Relaxed structures from a DFT study of GaMe3 adsorbed on Ge(100)-(2×1), with one H on each dimer atom

They can include metastable forms and reference structures, such as a clean host or a free molecule. Learned potentials proposed many of the starting structures, and made any amorphous part.

A slab (C3GaGe56H33), relaxed in r2SCAN+rVV10 with the first 32 atoms held:
93
Lattice="11.3135 0 0 0 11.3135 0 0 0 32" pbc="T T F"
H 3.677 0.849 5.007
H 9.331 0.846 5
H 4.808 1.98 5.007
H 10.467 1.982 5
H 0.846 3.674 5
H 6.505 3.677 5.007
H 1.982 4.811 5
H 7.637 4.808 5.007
H 3.674 6.503 5
H 9.334 6.505 5.007
H 4.811 7.639 5
H 10.465 7.637 5.007
H 0.849 9.334 5.007
H 6.503 9.331 5
H 1.98 10.465 5.007
H 7.639 10.467 5
Ge 2.828 0 5.937
Ge 8.485 0 5.937
Ge 0 2.828 5.937
Ge 5.657 2.828 5.937
Ge 2.828 5.657 5.937
Ge 8.485 5.657 5.937
Ge 0 8.485 5.937
Ge 5.657 8.485 5.937
Ge 1.414 1.414 7.352
Ge 7.071 1.414 7.352
Ge 4.243 4.243 7.352
Ge 9.899 4.243 7.352
Ge 1.414 7.071 7.352
Ge 7.071 7.071 7.352
Ge 4.243 9.899 7.352
Ge 9.899 9.899 7.352
Ge 11.292 0.022 8.757
Ge 8.509 2.807 8.757
Ge 2.805 2.852 8.758
Ge 0.022 5.635 8.759
Ge 5.635 5.678 8.757
Ge 2.85 8.462 8.757
Ge 8.463 8.507 8.759
Ge 5.678 11.292 8.757
Ge 4.242 1.415 10.083
Ge 7.071 4.242 10.082
Ge 9.9 7.07 10.086
Ge 1.415 9.899 10.081
Ge 9.904 1.418 10.252
Ge 1.413 4.244 10.257
Ge 4.239 7.067 10.252
Ge 7.07 9.9 10.252
Ge 2.826 0.001 11.442
Ge 5.656 2.83 11.443
Ge 8.484 5.654 11.447
Ge 0.002 8.486 11.446
Ge 8.487 0.006 11.705
Ge 0.006 2.827 11.721
Ge 2.83 5.651 11.721
Ge 5.651 8.483 11.705
Ge 1.504 1.33 13.01
Ge 6.992 1.498 12.993
Ge 4.327 4.153 13.01
Ge 9.807 4.311 13.011
Ge 7.14 6.986 12.993
Ge 1.345 7.163 13.01
Ge 9.984 9.83 12.993
Ge 4.159 9.978 12.993
Ge 5.139 0.518 14.247
Ge 10.75 6.221 14.214
Ge 8.988 7.982 14.243
Ge 3.379 2.278 14.263
Ge 7.938 3.36 14.268
Ge 6.182 5.13 14.267
Ge 2.297 9.031 14.268
Ge 0.527 10.788 14.267
H 0.278 2.912 15.395
H 2.742 5.379 15.405
H 5.519 0.138 15.688
H 3.029 2.628 15.714
H 8.3 2.976 15.711
H 5.813 5.514 15.707
H 11.062 5.909 15.712
H 8.636 8.335 15.698
H 2.681 8.67 15.711
H 0.142 11.156 15.707
C 0.197 3.04 16.479
C 2.61 5.458 16.488
H 10.473 2.868 16.769
H 2.777 6.496 16.78
H 0.808 2.256 16.936
H 3.393 4.848 16.948
Ga 0.836 4.813 17.06
H 10.134 5.577 18.478
C 11.212 5.733 18.525
H 0.099 6.806 18.529
H 0.247 5.329 19.48

A slab (C3GaGe56H33), relaxed in r2SCAN+rVV10 with the first 32 atoms held:
93
Lattice="11.3135 0 0 0 11.3135 0 0 0 32" pbc="T T F"
H 3.677 0.849 5.007
H 9.331 0.846 5
H 4.808 1.98 5.007
H 10.467 1.982 5
H 0.846 3.674 5
H 6.505 3.677 5.007
H 1.982 4.811 5
H 7.637 4.808 5.007
H 3.674 6.503 5
H 9.334 6.505 5.007
H 4.811 7.639 5
H 10.465 7.637 5.007
H 0.849 9.334 5.007
H 6.503 9.331 5
H 1.98 10.465 5.007
H 7.639 10.467 5
Ge 2.828 0 5.937
Ge 8.485 0 5.937
Ge 0 2.828 5.937
Ge 5.657 2.828 5.937
Ge 2.828 5.657 5.937
Ge 8.485 5.657 5.937
Ge 0 8.485 5.937
Ge 5.657 8.485 5.937
Ge 1.414 1.414 7.352
Ge 7.071 1.414 7.352
Ge 4.243 4.243 7.352
Ge 9.899 4.243 7.352
Ge 1.414 7.071 7.352
Ge 7.071 7.071 7.352
Ge 4.243 9.899 7.352
Ge 9.899 9.899 7.352
Ge 11.291 0.021 8.758
Ge 8.505 2.806 8.757
Ge 2.808 2.851 8.758
Ge 0.024 5.635 8.758
Ge 5.634 5.679 8.759
Ge 2.851 8.46 8.756
Ge 8.464 8.508 8.759
Ge 5.68 11.292 8.759
Ge 4.244 1.416 10.085
Ge 7.07 4.242 10.084
Ge 9.903 7.072 10.082
Ge 1.412 9.893 10.079
Ge 9.895 1.413 10.251
Ge 1.418 4.246 10.255
Ge 4.241 7.07 10.255
Ge 7.071 9.9 10.255
Ge 8.489 5.657 11.438
Ge 2.831 11.305 11.435
Ge 5.657 2.83 11.453
Ge 0.003 8.482 11.451
Ge 8.485 0 11.717
Ge 11.308 2.833 11.702
Ge 2.826 5.663 11.723
Ge 5.656 8.485 11.712
Ge 1.48 1.32 12.975
Ge 6.992 1.499 13.011
Ge 4.337 4.178 13.014
Ge 9.818 4.327 12.997
Ge 7.159 6.988 12.991
Ge 1.331 7.156 13.02
Ge 9.983 9.817 13.004
Ge 4.156 9.977 13.002
Ge 3.36 2.277 14.204
Ge 5.131 0.519 14.264
Ge 7.965 3.361 14.266
Ge 6.21 5.135 14.27
Ge 10.777 6.186 14.267
Ge 9.014 7.953 14.258
Ge 2.296 9.022 14.275
Ge 0.531 10.785 14.263
H 2.9 5.54 15.453
H 5.479 0.159 15.716
H 2.894 2.606 15.655
H 8.351 2.987 15.706
H 5.862 5.535 15.707
H 11.131 5.797 15.71
H 8.629 8.329 15.699
H 2.675 8.66 15.718
H 0.155 11.185 15.699
C 2.968 5.584 16.546
H 5.663 3.054 16.592
H 3.776 6.277 16.788
H 2.029 6.002 16.913
Ga 3.291 3.789 17.309
C 5.131 3.123 17.545
H 0.848 3.034 17.64
H 5.149 2.138 18.014
C 1.784 2.866 18.176
H 5.705 3.812 18.171
H 1.951 1.792 18.263
H 1.657 3.266 19.187

A slab (C3GaGe56H33), relaxed in r2SCAN+rVV10 with the first 32 atoms held:
93
Lattice="11.3135 0 0 0 11.3135 0 0 0 32" pbc="T T F"
H 3.677 0.849 5.007
H 9.331 0.846 5
H 4.808 1.98 5.007
H 10.467 1.982 5
H 0.846 3.674 5
H 6.505 3.677 5.007
H 1.982 4.811 5
H 7.637 4.808 5.007
H 3.674 6.503 5
H 9.334 6.505 5.007
H 4.811 7.639 5
H 10.465 7.637 5.007
H 0.849 9.334 5.007
H 6.503 9.331 5
H 1.98 10.465 5.007
H 7.639 10.467 5
Ge 2.828 0 5.937
Ge 8.485 0 5.937
Ge 0 2.828 5.937
Ge 5.657 2.828 5.937
Ge 2.828 5.657 5.937
Ge 8.485 5.657 5.937
Ge 0 8.485 5.937
Ge 5.657 8.485 5.937
Ge 1.414 1.414 7.352
Ge 7.071 1.414 7.352
Ge 4.243 4.243 7.352
Ge 9.899 4.243 7.352
Ge 1.414 7.071 7.352
Ge 7.071 7.071 7.352
Ge 4.243 9.899 7.352
Ge 9.899 9.899 7.352
Ge 11.29 0.022 8.759
Ge 8.506 2.806 8.758
Ge 2.805 2.853 8.758
Ge 0.023 5.635 8.756
Ge 5.633 5.679 8.759
Ge 2.848 8.463 8.757
Ge 8.462 8.509 8.758
Ge 5.678 11.295 8.757
Ge 4.242 1.417 10.084
Ge 7.068 4.242 10.084
Ge 9.904 7.074 10.08
Ge 1.411 9.897 10.083
Ge 9.898 1.416 10.255
Ge 1.412 4.245 10.256
Ge 4.236 7.068 10.255
Ge 7.071 9.905 10.251
Ge 2.826 0 11.439
Ge 8.491 5.656 11.435
Ge 5.654 2.83 11.451
Ge 0.001 8.484 11.45
Ge 8.483 0.003 11.715
Ge 11.312 2.832 11.714
Ge 2.818 5.662 11.724
Ge 5.648 8.493 11.701
Ge 1.495 1.331 12.994
Ge 6.985 1.497 13.008
Ge 4.304 4.149 13.011
Ge 9.818 4.332 13.004
Ge 7.16 7.007 12.974
Ge 1.324 7.157 13.022
Ge 9.979 9.819 13.002
Ge 4.156 9.985 12.998
Ge 6.2 5.128 14.205
Ge 5.126 0.524 14.266
Ge 3.353 2.277 14.271
Ge 7.96 3.359 14.264
Ge 10.768 6.194 14.276
Ge 9.007 7.96 14.26
Ge 2.297 9.027 14.266
Ge 0.529 10.787 14.258
H 2.897 5.699 15.358
H 5.502 0.141 15.707
H 2.962 2.623 15.712
H 8.316 3.01 15.718
H 5.868 5.586 15.657
H 11.119 5.814 15.721
H 8.605 8.337 15.695
H 2.687 8.676 15.71
H 0.155 11.172 15.7
C 2.803 5.564 16.442
H 2.177 4.685 16.605
H 5.352 2.963 16.786
H 2.282 6.44 16.832
Ga 4.584 5.373 17.277
H 5.236 7.864 17.395
C 5.279 3.576 17.688
C 5.423 6.99 18.022
H 6.264 3.612 18.154
H 6.5 6.879 18.159
H 4.6 3.052 18.367
H 4.985 7.194 19.004

A slab (C3GaGe56H33), relaxed in r2SCAN+rVV10 with the first 32 atoms held:
93
Lattice="11.3135 0 0 0 11.3135 0 0 0 32" pbc="T T F"
H 3.677 0.849 5.007
H 9.331 0.846 5
H 4.808 1.98 5.007
H 10.467 1.982 5
H 0.846 3.674 5
H 6.505 3.677 5.007
H 1.982 4.811 5
H 7.637 4.808 5.007
H 3.674 6.503 5
H 9.334 6.505 5.007
H 4.811 7.639 5
H 10.465 7.637 5.007
H 0.849 9.334 5.007
H 6.503 9.331 5
H 1.98 10.465 5.007
H 7.639 10.467 5
Ge 2.828 0 5.937
Ge 8.485 0 5.937
Ge 0 2.828 5.937
Ge 5.657 2.828 5.937
Ge 2.828 5.657 5.937
Ge 8.485 5.657 5.937
Ge 0 8.485 5.937
Ge 5.657 8.485 5.937
Ge 1.414 1.414 7.352
Ge 7.071 1.414 7.352
Ge 4.243 4.243 7.352
Ge 9.899 4.243 7.352
Ge 1.414 7.071 7.352
Ge 7.071 7.071 7.352
Ge 4.243 9.899 7.352
Ge 9.899 9.899 7.352
Ge 5.67 0.001 8.758
Ge 11.291 0.022 8.756
Ge 2.828 2.843 8.757
Ge 8.51 2.803 8.758
Ge -0.001 5.644 8.759
Ge 5.629 5.685 8.762
Ge 2.855 8.458 8.755
Ge 8.471 8.486 8.758
Ge 4.274 1.449 10.137
Ge 7.07 4.243 10.079
Ge 9.865 7.039 10.137
Ge 1.418 9.895 10.073
Ge 1.417 4.246 10.199
Ge 7.067 9.896 10.198
Ge 9.902 1.413 10.254
Ge 4.239 7.074 10.266
Ge 2.835 -0.001 11.437
Ge 0.002 8.478 11.437
Ge 5.704 2.885 11.527
Ge 8.429 5.61 11.527
Ge 0.034 2.846 11.667
Ge 2.801 5.633 11.684
Ge 5.68 8.513 11.682
Ge 8.469 11.279 11.665
Ge 1.496 1.333 12.976
Ge 7.023 1.449 13.004
Ge 4.299 4.212 13.035
Ge 9.863 4.29 13.006
Ge 7.102 7.016 13.033
Ge 1.333 7.146 12.991
Ge 9.981 9.818 12.975
Ge 4.167 9.981 12.99
Ge 3.347 2.303 14.246
Ge 9.011 7.968 14.245
Ge 2.296 9.018 14.243
Ge 0.53 10.784 14.236
Ge 5.121 0.535 14.259
Ge 10.778 6.194 14.26
Ge 8.649 2.662 14.355
Ge 5.492 5.824 14.447
H 4.393 6.923 14.526
H 9.706 1.607 14.743
H 5.486 0.161 15.71
H 2.932 2.639 15.689
H 11.15 5.83 15.712
H 8.673 8.384 15.687
H 2.661 8.653 15.694
H 0.156 11.157 15.681
H 6.855 3.177 16.081
C 7.929 3.373 16.053
H 8.147 4.441 16.102
Ga 5.951 5.372 16.803
H 8.399 2.88 16.904
H 4.676 3.172 17.25
H 8.168 6.625 17.226
C 4.778 4.128 17.765
H 3.777 4.563 17.835
C 7.222 6.522 17.757
H 6.796 7.524 17.853
H 5.149 3.952 18.775
H 7.414 6.132 18.758

The free adsorbate (C3GaH9), relaxed in r2SCAN+rVV10:
13
C3GaH9
Ga 0.001 0.006 -0.002
C 1.705 0.697 -0.682
H 1.646 1.769 -0.88
H 2.039 0.189 -1.586
H 2.477 0.563 0.081
C -0.709 -1.689 -0.685
H -1.095 -1.535 -1.697
H -1.521 -2.086 -0.076
H 0.076 -2.444 -0.762
C -0.994 0.997 1.364
H -1.064 0.401 2.278
H -0.54 1.956 1.615
H -2.02 1.175 1.033
